Relaxed structures from a DFT study of randomly placed Al atoms on Ir sites in IrAl (Pm-3m); 11.8 per 100 lattice sites, or 24% of the Ir sites

They can include metastable forms, forms that only their symmetry keeps from distorting, and reference structures, such as a clean host or a free molecule. Many lattices were held, and may come from another functional. Learned potentials proposed many of the starting structures, and made any amorphous part.

A periodic cell (131 Al and 81 Ir atoms), relaxed in PBEsol with the lattice free:
212
Lattice="-0.0044 -11.5031 5.7226 3.3977 -5.767 -11.4789 16.9133 2.878 2.8523" pbc="T T T"
Ir 3.501 -5.771 -11.391
Al 5.254 -7.199 -10.029
Ir 10.282 -5.732 -8.771
Al 3.521 -8.62 -8.592
Ir 13.446 -5.754 -8.599
Ir 3.639 -11.438 -8.494
Ir 6.869 -8.632 -8.545
Ir 3.492 -5.819 -8.502
Ir 6.762 -5.75 -8.458
Al 8.534 -10.136 -7.292
Al 8.679 -7.137 -7.343
Al 8.627 -4.35 -7.35
Al 5.217 -13.011 -7.211
Al 5.238 -10.065 -7.16
Al 11.696 -10.051 -7.231
Al 11.736 -7.211 -7.22
Al 15.147 -4.42 -7.213
Al 18.568 -4.37 -7.245
Al 11.84 -4.307 -7.247
Al 5.129 -4.246 -7.179
Al 5.212 -7.235 -7.144
Al 15.05 -7.155 -7.136
Ir 10.053 -11.664 -5.836
Al 13.518 -11.53 -5.791
Ir 13.361 -8.724 -5.759
Ir 3.499 -8.611 -5.818
Ir 10.029 -8.648 -5.799
Ir 13.351 -5.782 -5.754
Al 3.396 -5.732 -5.802
Ir 10.112 -5.61 -5.786
Ir 3.371 -2.945 -5.827
Al 16.769 -2.841 -5.847
Ir 6.783 -14.438 -5.746
Al 3.56 -11.59 -5.666
Ir 6.847 -11.402 -5.742
Al 7.019 -8.637 -5.736
Al 16.933 -8.543 -5.663
Al 6.884 -5.736 -5.72
Al 10.165 -2.858 -5.683
Ir 13.559 -2.893 -5.72
Al 6.9 -2.819 -5.681
Ir 3.524 -14.31 -5.604
Ir 16.993 -5.839 -5.648
Al 18.611 -1.372 -4.461
Al 11.72 -10.064 -4.389
Al 18.595 -4.327 -4.376
Al 5.181 -15.86 -4.284
Al 8.373 -15.931 -4.34
Al 11.853 -13.003 -4.342
Al 15.185 -13.022 -4.259
Al 5.363 -12.941 -4.276
Al 8.305 -12.942 -4.306
Al 8.552 -10.138 -4.251
Al 18.795 -10.128 -4.347
Al 5.154 -7.264 -4.271
Al 11.748 -7.211 -4.339
Al 14.916 -7.228 -4.335
Al 18.81 -7.232 -4.3
Al 15.061 -4.383 -4.335
Al 5.11 -4.297 -4.286
Al 11.93 -4.332 -4.267
Al 1.679 -4.215 -4.269
Al 11.97 -1.393 -4.252
Al 5.16 -10.002 -4.237
Al 15.092 -9.974 -4.23
Al 8.644 -7.171 -4.205
Al 15.033 -1.358 -4.229
Al 8.518 -4.297 -4.146
Ir 10.044 -14.284 -3.074
Ir 17.056 -8.646 -3.055
Ir 3.573 -11.569 -3.003
Ir 13.41 -11.493 -2.984
Al 16.845 -5.966 -3.001
Ir 6.773 -5.766 -2.958
Ir 10.293 -2.887 -2.984
Ir 13.516 -14.392 -2.895
Al 3.455 -14.213 -2.923
Ir 10.17 -8.766 -2.864
Ir 6.899 -8.621 -2.936
Ir 13.324 -8.641 -2.888
Ir 3.377 -8.543 -2.915
Ir 10.237 -5.769 -2.879
Al 16.934 -2.83 -2.915
Ir 16.921 -14.334 -2.786
Al 10.237 -11.573 -2.796
Al 16.924 -11.525 -2.838
Ir 6.811 -11.448 -2.796
Al 3.3 -5.885 -2.824
Ir 13.482 -5.76 -2.829
Al 3.41 -2.817 -2.823
Ir 6.621 -2.791 -2.776
Ir 6.841 -14.374 -2.711
Ir 13.472 -2.846 -2.678
Al 18.752 -13.006 -1.48
Al 15.015 -12.9 -1.482
Al 1.644 -10.123 -1.544
Al 15.076 -10.02 -1.453
Al 1.509 -7.323 -1.491
Al 15.033 -7.278 -1.463
Al 18.59 -4.46 -1.523
Al 8.547 -4.355 -1.485
Al 15.184 -4.353 -1.51
Al 8.613 -1.489 -1.482
Al 15.235 -1.375 -1.455
Al 11.989 -12.986 -1.427
Al 8.44 -12.852 -1.433
Al 5.146 -12.829 -1.382
Al 5.078 -10.03 -1.427
Al 11.906 -10.049 -1.37
Al 18.511 -9.981 -1.403
Al 5.2 -7.276 -1.412
Al 18.66 -7.257 -1.394
Al 8.477 -7.213 -1.426
Al 11.84 -7.186 -1.389
Al 5.136 -4.477 -1.41
Al 11.768 -4.386 -1.421
Al 1.508 -4.295 -1.439
Al 1.584 -1.427 -1.422
Al 11.71 -1.408 -1.435
Al 5.055 -1.337 -1.361
Al 8.43 -10.028 -1.343
Ir 16.823 -5.822 -0.259
Ir 16.877 -11.595 -0.183
Ir 3.212 -5.805 -0.245
Ir 3.404 -2.907 -0.198
Ir 16.993 -2.915 -0.212
Ir 6.933 0.088 -0.178
Ir 10.258 -11.626 -0.14
Ir 3.282 -11.549 -0.113
Ir 3.271 -8.663 -0.112
Ir 16.733 -8.634 -0.099
Ir 10.22 -8.674 -0.024
Ir 13.494 -8.599 0.041
Ir 10.122 -5.813 -0.011
Al 6.785 -2.948 -0.019
Ir 10.178 -2.91 -0.018
Al 13.491 -2.946 0.004
Ir 3.29 -0.035 -0.025
Ir 10.133 0.042 -0.015
Ir 16.804 0.028 -0.023
Ir 13.524 -11.468 0.052
Ir 6.773 -8.644 0.076
Ir 6.883 -5.711 0.087
Ir 13.567 -5.611 0.065
Al 13.555 0.108 0.094
Ir 6.796 -11.54 0.197
Al 1.591 -12.928 1.32
Al 4.922 -10.066 1.323
Al 18.455 -10.011 1.347
Al 4.893 -7.243 1.273
Al 4.883 -4.38 1.304
Al 4.976 -12.895 1.353
Al 1.691 -10.104 1.359
Al 15.207 -10.082 1.432
Al 8.593 -10.035 1.392
Al 8.558 -7.305 1.392
Al 1.699 -7.226 1.383
Al 15.165 -7.173 1.425
Al 11.89 -7.142 1.437
Al 1.844 -4.341 1.372
Al 8.595 -4.33 1.411
Al 15.407 -4.347 1.374
Al 4.996 -1.373 1.399
Al 8.519 -1.427 1.398
Al 8.564 -12.895 1.496
Al 11.876 -10.041 1.458
Al 11.691 -4.424 1.477
Al 11.627 -1.42 1.477
Al 15.394 -1.41 1.468
Al 11.747 1.476 1.494
Al 15.321 1.525 1.512
Ir 6.679 -2.951 2.638
Al 6.723 -5.849 2.675
Ir 3.317 -11.641 2.801
Ir 16.961 -11.632 2.752
Ir 10.185 -11.483 2.798
Ir 3.332 -8.679 2.796
Ir 10.256 -8.596 2.834
Ir 16.866 -8.643 2.787
Ir 3.381 -5.758 2.803
Ir 16.898 -5.807 2.814
Ir 13.437 -0.175 2.757
Al 6.77 -11.493 2.862
Ir 13.566 -8.589 2.911
Ir 10.079 -2.885 2.896
Al 13.571 -2.856 2.89
Ir 16.929 -2.878 2.878
Ir 6.584 -8.632 2.967
Ir 10.013 -5.764 2.965
Ir 13.625 -5.539 3.001
Ir 13.415 -11.454 3.097
Ir 17.051 0.024 3.057
Al 4.876 -10.122 4.248
Al 8.62 -10.002 4.218
Al 8.436 -7.27 4.21
Al 4.868 -7.213 4.238
Al 11.891 -7.198 4.189
Al 1.682 -10.079 4.294
Al 11.772 -9.978 4.322
Al 15.283 -10 4.25
Al 15.288 -7.23 4.296
Al 11.726 -4.246 4.259
Al 15.318 -1.409 4.298
Al 15.437 -4.287 4.36
Al 6.64 -8.635 5.649
Ir 16.995 -8.618 5.702
Ir 10.13 -8.491 5.712
Ir 17.011 -5.769 5.719
Al 13.508 -5.722 5.705
Ir 13.462 -8.589 5.793
Al 8.521 -10.013 7.124
Al 15.393 -7.231 7.175

A periodic cell (131 Al and 81 Ir atoms), relaxed in PBEsol with the lattice free:
212
Lattice="-2.8937 13.3578 5.7925 2.8979 -6.6619 11.5494 14.452 3.3316 0.0096" pbc="T T T"
Al 0.068 0.009 0.076
Al 4.347 1.606 1.45
Al 12.924 4.847 1.504
Al 7.219 4.947 1.499
Al 10.028 4.858 1.455
Al 1.651 1.558 1.587
Al 7.165 1.76 1.557
Al 10.08 1.779 1.62
Al 2.961 6.748 2.762
Ir 5.775 -0.007 2.865
Al 0.106 3.317 2.949
Ir 14.472 3.336 2.878
Ir 5.713 6.539 2.865
Ir -0.173 6.554 2.889
Ir 8.757 6.62 2.919
Ir 2.915 -0.22 2.975
Ir 8.63 3.38 3.01
Ir 2.738 3.544 3.045
Al 11.502 6.547 2.96
Ir 5.754 3.401 3.07
Ir 11.54 3.45 3.117
Al 4.25 1.658 4.136
Al 10.119 11.901 4.149
Al 1.359 -1.739 4.25
Al 7.281 1.502 4.239
Al 7.217 8.228 4.248
Al 4.468 8.402 4.183
Al 1.361 8.539 4.188
Al -1.43 8.587 4.244
Al 10.036 1.537 4.295
Al 13.003 1.544 4.3
Al 1.426 1.54 4.357
Al 4.347 5.037 4.398
Al 7.268 5.095 4.403
Al 1.351 5.224 4.401
Al 10.163 8.217 4.412
Al 13.146 4.925 4.498
Al 9.97 4.958 4.515
Al 12.981 8.34 4.511
Al 8.752 10.099 5.608
Al 5.756 10.168 5.612
Ir 11.469 10.277 5.633
Al 2.964 -0.071 5.714
Ir 0.028 7.026 5.707
Ir 3.019 9.887 5.741
Ir 0.023 10.101 5.741
Ir 14.545 -0.026 5.783
Ir 11.524 0.062 5.774
Ir 5.608 0.22 5.787
Al 5.848 3.144 5.754
Ir 8.561 3.109 5.827
Ir 14.48 3.085 5.827
Al 11.586 3.196 5.811
Al 2.707 3.386 5.795
Ir 5.741 6.686 5.779
Al 2.955 6.882 5.79
Ir -0.031 13.185 5.837
Al 5.676 13.337 5.843
Ir 2.981 13.357 5.788
Ir 11.447 13.425 5.767
Ir 8.599 -0.049 5.856
Ir 0.055 3.403 5.908
Ir 11.602 6.415 5.926
Ir 8.706 6.813 5.928
Al 8.742 13.448 5.881
Al 7.177 8.473 7.116
Al 10.242 8.462 7.11
Al 13.032 8.62 7.092
Al 1.477 -1.808 7.242
Al 4.414 -1.736 7.187
Al 7.115 -1.72 7.189
Al 10.093 -1.641 7.17
Al 13.021 -1.504 7.235
Al 1.413 1.505 7.246
Al 10.024 4.856 7.24
Al 7.234 4.975 7.208
Al 1.356 5.262 7.164
Al -1.479 8.46 7.178
Al 1.405 8.511 7.238
Al 1.499 11.611 7.228
Al 13.055 1.491 7.315
Al 10.053 1.582 7.277
Al 13.136 4.822 7.275
Al 4.447 5.02 7.259
Al 4.439 8.406 7.278
Al -1.433 11.565 7.273
Al 4.202 11.613 7.306
Al 7.251 11.605 7.261
Al 10.185 11.666 7.316
Al 7.208 1.511 7.353
Al 4.224 1.664 7.39
Al 10.104 15.089 7.38
Ir 2.94 6.7 8.511
Ir 5.769 13.223 8.545
Ir 11.58 3.176 8.594
Al 0.057 3.464 8.601
Al 11.64 6.716 8.596
Ir -0.012 6.824 8.612
Ir 5.934 6.806 8.638
Al 8.64 6.829 8.615
Ir 8.684 9.945 8.596
Ir 5.791 10.052 8.65
Ir 8.648 13.284 8.566
Ir 5.646 -3.361 8.706
Ir 8.703 -3.233 8.675
Ir 5.683 -0.086 8.719
Ir 11.441 -0.074 8.715
Ir 5.762 3.243 8.683
Ir 8.624 3.254 8.689
Ir 2.776 3.529 8.652
Ir 2.919 9.91 8.7
Ir 11.553 9.965 8.653
Ir 11.53 13.325 8.676
Al 2.971 -3.454 8.811
Al 8.7 -0.171 8.82
Ir 14.573 -0.025 8.761
Ir 14.576 3.13 8.804
Ir 0 9.981 8.783
Al 2.87 -0.178 8.851
Al 13.046 4.933 9.998
Al 7.215 5.005 10.009
Al 4.41 5.142 9.975
Al 1.565 8.235 10.049
Al 12.897 11.642 10.039
Al 12.935 1.525 10.139
Al 1.455 1.737 10.063
Al 10.15 4.844 10.057
Al 1.397 5.274 10.061
Al 4.409 8.346 10.14
Al 1.62 11.62 10.062
Al 4.315 11.686 10.148
Al 7.221 11.693 10.114
Al 10.062 11.71 10.122
Al 4.493 -5.11 10.187
Al 7.121 -1.785 10.2
Al 10.158 -1.796 10.232
Al 15.778 -1.765 10.217
Al 13.009 -1.636 10.202
Al 7.28 1.626 10.164
Al 4.326 1.72 10.152
Al 7.222 8.504 10.178
Al 10.121 8.519 10.19
Al 12.997 8.558 10.196
Al 4.398 -1.707 10.324
Al 15.943 1.461 10.312
Al 10.12 1.749 10.268
Ir 11.581 6.605 11.247
Ir 8.717 6.622 11.303
Ir 14.518 6.762 11.359
Ir 8.668 -0.144 11.483
Ir 2.764 0.112 11.516
Al 14.463 3.33 11.529
Al 2.803 3.58 11.526
Ir 2.947 6.623 11.54
Ir 5.845 6.648 11.502
Ir -0.017 6.897 11.548
Al 0.045 9.87 11.472
Ir 14.457 -3.473 11.604
Ir 5.761 -3.434 11.631
Ir 8.644 -3.382 11.614
Ir 11.53 -3.435 11.576
Ir 11.523 -0.077 11.599
Al 5.876 3.348 11.642
Ir 11.723 3.434 11.592
Ir 8.609 3.503 11.58
Ir 2.825 9.894 11.576
Ir 5.77 10.099 11.584
Ir 11.513 10.181 11.611
Ir 2.913 -3.681 11.688
Ir 14.444 -0.027 11.741
Ir 5.783 0.143 11.666
Ir 8.672 10.153 11.693
Al 10.144 8.272 12.821
Al 4.297 -1.611 12.938
Al 7.227 8.325 12.889
Al 12.98 8.464 12.917
Al 7.221 -1.78 12.972
Al 12.895 1.609 12.965
Al 15.978 1.584 12.979
Al 4.156 1.654 13
Al 7.485 1.688 12.968
Al 10.136 1.702 13.019
Al 1.388 1.8 13.007
Al 10.191 5.116 12.956
Al 1.341 5.227 12.991
Al 7.324 5.218 13.024
Al 12.967 5.243 12.95
Al 1.56 8.223 13.046
Al 4.371 8.397 13.012
Al 4.466 5.205 13.08
Al 12.954 11.626 13.098
Ir 2.897 3.562 14.221
Ir 5.812 3.23 14.254
Ir 5.815 6.869 14.449
Ir 14.442 6.862 14.355
Ir 11.568 6.95 14.403
Al 8.719 10.008 14.361
Ir 11.687 3.258 14.537
Al 14.433 3.314 14.485
Ir 8.722 3.579 14.49
Ir 2.945 6.669 14.496
Ir 8.696 6.871 14.481
Ir 11.416 10.063 14.48
Ir 0.005 6.78 14.558
Al 7.075 5.068 15.722
Al 10.224 5.204 15.708
Al 1.47 4.995 15.847
Al 13.026 8.461 15.837
Al 4.406 5.018 15.877
Al 4.336 8.357 15.935
Al 7.163 8.438 15.897
Al 10.108 8.396 15.931

A periodic cell (131 Al and 81 Ir atoms), relaxed in PBEsol with the lattice free:
212
Lattice="0.0021 -6.6459 11.5074 -8.7052 10.0098 5.775 -11.6295 -10.0185 -2.9068" pbc="T T T"
Al -10.093 -8.534 -1.495
Al -12.974 -8.429 -1.428
Ir -14.341 -6.671 -0.105
Al -11.589 -6.6 -0.011
Ir -8.727 -3.359 0.002
Ir -5.809 -2.89 0.006
Ir -11.63 -10.073 0.077
Ir -8.9 -6.53 0.09
Al -10.062 -8.441 1.327
Al -7.123 -4.889 1.271
Al -13.126 -8.385 1.397
Al -15.891 -4.937 1.449
Al -13.076 -1.715 1.386
Al -13.108 -4.867 1.495
Al -4.468 -4.948 1.45
Al -10.245 -4.84 1.499
Al -10.184 -1.79 1.493
Al -1.474 -1.689 1.521
Al -7.41 -1.797 1.61
Al -4.198 -1.802 1.594
Al -4.447 1.777 1.58
Ir -8.679 0.122 2.73
Ir -8.75 -10.014 2.825
Ir -5.933 -6.696 2.836
Al -8.623 -6.54 2.761
Ir -11.714 -0.127 2.819
Ir -11.6 -13.324 2.889
Al -11.61 -10.018 2.869
Al -11.675 -6.756 2.883
Ir -14.504 -6.687 2.868
Ir -2.9 -3.539 2.89
Ir -17.378 -3.318 2.892
Ir -5.821 -3.338 2.906
Ir -14.504 -3.246 2.909
Ir -5.776 -0.157 2.85
Ir -17.263 -0.142 2.858
Ir -2.922 0.106 2.898
Al -8.645 3.315 2.894
Ir -8.718 -3.51 2.951
Al -14.571 0.016 2.95
Ir -5.905 3.601 3.048
Ir -11.634 -3.235 3.066
Al -7.152 1.596 4.206
Al -4.361 1.809 4.246
Al -10.128 -11.744 4.334
Al -7.24 -8.373 4.278
Al -10.061 -8.33 4.321
Al -4.378 -5.088 4.316
Al -13.11 -4.986 4.34
Al -10.224 -5.03 4.333
Al -15.929 -4.944 4.324
Al -7.357 -1.753 4.333
Al -4.33 -1.825 4.28
Al -1.489 -1.789 4.266
Al -18.863 -1.635 4.339
Al -10.042 -1.56 4.27
Al -10.261 1.54 4.257
Al -13.002 1.658 4.303
Al -13.071 -11.877 4.356
Al -13.235 -8.278 4.406
Al -7.162 -4.98 4.364
Al -15.936 -1.771 4.43
Al -13.12 -1.671 4.389
Al -16.089 1.809 4.37
Al -13.336 5.155 4.443
Al -9.98 5.181 4.395
Al -7.32 5.268 4.364
Ir -14.554 -10.137 5.484
Ir -11.639 -9.973 5.522
Ir -8.695 -6.642 5.65
Ir -14.526 0.113 5.648
Ir -8.789 3.223 5.648
Ir -8.733 -9.999 5.68
Ir -11.652 -6.711 5.662
Ir -17.389 -0.11 5.721
Al -5.754 -0.027 5.731
Ir -8.598 0.168 5.67
Al -5.928 3.421 5.745
Ir -5.804 -6.726 5.837
Ir -14.443 -3.452 5.822
Ir -2.899 -3.367 5.77
Ir -17.399 -3.349 5.779
Ir -5.852 -3.313 5.778
Al -11.517 -3.243 5.817
Ir -11.635 -0.084 5.775
Al -2.966 -0.054 5.776
Ir -14.422 3.246 5.761
Al -11.581 3.437 5.82
Ir -11.62 6.579 5.78
Ir -8.698 6.94 5.784
Ir -11.583 -13.343 5.896
Ir -14.564 -6.539 5.9
Ir -8.832 -3.525 5.868
Al -13.082 -11.523 7.074
Al -10.142 -11.546 7.074
Al -15.993 -8.376 7.08
Al -13.091 -8.438 7.086
Al -7.352 -8.38 7.096
Al -10.163 -8.32 7.136
Al -7.242 -5.029 7.142
Al -7.331 -1.675 7.113
Al -10.012 -1.541 7.066
Al -15.963 1.587 7.141
Al -10.044 5.155 7.14
Al -10.208 -5.242 7.241
Al -16.08 -4.962 7.215
Al -4.362 -4.908 7.173
Al -4.351 -1.9 7.247
Al -18.816 -1.732 7.171
Al -15.913 -1.663 7.216
Al -13.226 -1.682 7.184
Al -10.18 1.558 7.16
Al -7.244 1.627 7.212
Al -13.051 1.657 7.216
Al -7.287 5.232 7.154
Al -12.945 -4.967 7.252
Al -1.44 -4.941 7.257
Al -4.369 1.833 7.324
Ir -5.769 -0.138 8.439
Al -11.501 -13.283 8.548
Ir -14.542 -9.97 8.546
Ir -11.614 -10.003 8.533
Al -8.776 -3.384 8.543
Ir -11.494 3.399 8.525
Ir -5.963 3.523 8.524
Ir -8.875 -13.258 8.637
Ir -8.73 -10 8.553
Ir -5.857 -9.928 8.566
Ir -17.562 -6.773 8.572
Ir -11.711 -6.849 8.612
Al -5.807 -6.737 8.582
Al -14.464 -6.633 8.6
Ir -11.503 -3.094 8.576
Al -11.634 -0.197 8.647
Ir -8.725 -0.003 8.593
Ir -14.414 0.065 8.613
Al -8.682 3.389 8.551
Ir -14.511 -3.51 8.732
Ir -5.981 -3.298 8.68
Ir -17.375 -3.226 8.674
Ir -8.688 6.686 8.667
Ir -8.574 -6.565 8.774
Ir -3.102 -6.509 8.778
Ir -2.914 -3.396 8.82
Al -4.187 -8.546 9.872
Al -7.105 1.562 9.914
Al -7.287 -11.697 10.026
Al -13.099 -11.494 10.023
Al -10.116 -11.495 10.025
Al -7.404 -8.452 9.985
Al -15.97 -8.354 10.038
Al -10.185 -8.428 10.004
Al -16.158 -5.058 10.027
Al -1.383 -5.006 10.04
Al -15.959 -1.589 10.036
Al -4.377 -1.608 10.033
Al -10.291 1.674 10.02
Al -13.084 -8.422 10.068
Al -12.876 -4.959 10.07
Al -18.847 -4.902 10.094
Al -10.283 -4.94 10.092
Al -4.543 -4.876 10.135
Al -13.166 -1.751 10.069
Al -7.293 -1.578 10.116
Al -13.048 1.805 10.072
Al -10.129 5.049 10.136
Al -7.231 -4.901 10.191
Al -10.03 -1.688 10.178
Al -7.217 5.125 10.168
Ir -11.53 -6.848 11.446
Ir -14.53 -6.501 11.387
Ir -11.639 -0.08 11.363
Ir -5.765 0.01 11.447
Ir -8.72 0.334 11.449
Ir -14.524 -9.972 11.499
Ir -11.633 -10.029 11.506
Ir -17.506 -6.746 11.468
Al -8.794 -6.607 11.525
Al -2.943 -6.575 11.487
Al -14.598 -3.49 11.498
Ir -14.529 0.039 11.453
Al -8.701 3.223 11.527
Al -5.785 -6.872 11.621
Ir -17.326 -3.288 11.557
Al -2.902 -3.323 11.559
Ir -11.676 -3.181 11.642
Ir -5.758 -3.13 11.615
Ir -11.52 3.432 11.597
Ir -8.726 -3.47 11.711
Al -9.991 -1.466 12.824
Al -15.935 -8.35 12.857
Al -13.007 -5.09 12.886
Al -10.352 -5.028 12.938
Al -13.242 -1.575 12.862
Al -7.285 -1.466 12.906
Al -13.01 1.568 12.882
Al -7.099 1.558 12.946
Al -18.753 -5.063 12.951
Al -16.078 -5.015 12.974
Al -7.076 -4.941 12.987
Al -15.995 -1.622 12.964
Al -4.34 -1.558 13.01
Al -10.4 1.58 13.007
Ir -14.489 -3.408 14.32
Al -11.733 -3.087 14.314
Ir -11.634 -0.404 14.37
Ir -5.753 0.011 14.404
Ir -8.703 0.263 14.38
Al -8.634 3.22 14.432
Al -10.278 1.608 15.81
Al -7.127 1.665 15.901
Ir -8.776 3.338 17.177
